Relaxed structures from a DFT study of Re on W's site in free-standing monolayer WSe2 (2H) under 2% biaxial compression

They can include metastable forms and reference structures, such as a clean host or a free molecule. Learned potentials proposed many of the starting structures, and made any amorphous part.

A slab (ReSe72W35, charge -1), relaxed in rev-vdW-DF2:
108
Lattice="19.4298 0 0 -9.7149 16.8267 0 0 0 19" pbc="T T F"
Se -8.041 15.86 7.659
Se 3.225 1.849 7.794
Se 6.475 1.864 7.788
Se 9.707 1.87 7.795
Se 12.938 1.878 7.789
Se 16.153 1.892 7.786
Se 1.607 4.646 7.792
Se -1.615 4.673 7.763
Se 4.847 4.659 7.801
Se 8.09 4.674 7.796
Se 11.329 4.677 7.792
Se 14.558 4.683 7.789
Se -3.238 7.467 7.8
Se 0.001 7.467 7.799
Se 3.237 7.471 7.795
Se 6.475 7.48 7.795
Se 9.712 7.483 7.796
Se 12.949 7.485 7.795
Se -4.851 10.28 7.793
Se -1.614 10.278 7.796
Se 1.626 10.279 7.792
Se 4.864 10.288 7.795
Se 8.103 10.3 7.801
Se 11.338 10.287 7.788
Se -6.476 13.089 7.807
Se -3.231 13.083 7.79
Se 0.007 13.085 7.796
Se 3.249 13.092 7.799
Se 6.495 13.112 7.792
Se 9.726 13.109 7.794
Se -4.858 15.891 7.807
Se -1.614 15.887 7.793
Se 1.629 15.897 7.8
Se 4.86 15.889 7.763
Se -0.037 1.8 7.855
Se 8.138 15.959 7.855
W 6.49 0.004 9.5
W 9.716 -0.001 9.5
W 12.977 -0.001 9.5
W 16.115 0.049 9.5
W 1.611 2.786 9.5
W 4.859 2.779 9.5
W 8.088 2.802 9.5
W 11.322 2.809 9.5
W 14.548 2.819 9.5
W 17.73 2.846 9.5
W -3.226 5.589 9.5
W -0.007 5.587 9.5
W 3.222 5.595 9.5
W 6.47 5.608 9.5
W 9.713 5.61 9.5
W 12.943 5.617 9.5
W -4.857 8.413 9.5
W -1.618 8.408 9.5
W 1.622 8.41 9.5
W 4.859 8.413 9.5
W 8.094 8.42 9.5
W 11.332 8.421 9.5
W -3.233 11.217 9.5
W 0.01 11.212 9.5
W 3.243 11.216 9.5
W 6.48 11.238 9.5
W 9.737 11.229 9.5
W 12.956 11.204 9.5
W -4.842 14.014 9.5
W -1.616 14.018 9.5
W 1.625 14.024 9.5
W 4.873 14.039 9.5
W 8.107 14.038 9.5
W -8.082 14.109 9.5
Re -9.479 16.691 9.5
W -6.545 16.772 9.5
Se -0.037 1.8 11.145
Se 8.138 15.959 11.145
Se 3.225 1.849 11.206
Se 6.475 1.864 11.212
Se 9.707 1.87 11.206
Se 12.938 1.878 11.211
Se 16.153 1.892 11.214
Se 1.607 4.646 11.208
Se -1.615 4.673 11.237
Se 4.847 4.659 11.199
Se 8.09 4.674 11.204
Se 11.329 4.677 11.208
Se 14.558 4.683 11.211
Se -3.238 7.467 11.2
Se 0.002 7.467 11.201
Se 3.237 7.471 11.205
Se 6.475 7.48 11.205
Se 9.712 7.483 11.204
Se 12.949 7.485 11.206
Se -4.851 10.28 11.207
Se -1.613 10.278 11.204
Se 1.626 10.279 11.208
Se 4.864 10.288 11.205
Se 8.104 10.3 11.199
Se 11.338 10.287 11.212
Se -6.476 13.089 11.193
Se -3.231 13.083 11.21
Se 0.007 13.085 11.204
Se 3.249 13.092 11.201
Se 6.495 13.112 11.208
Se 9.726 13.109 11.206
Se -4.858 15.891 11.193
Se -1.614 15.887 11.207
Se 1.629 15.897 11.2
Se 4.86 15.889 11.237
Se -8.041 15.86 11.341
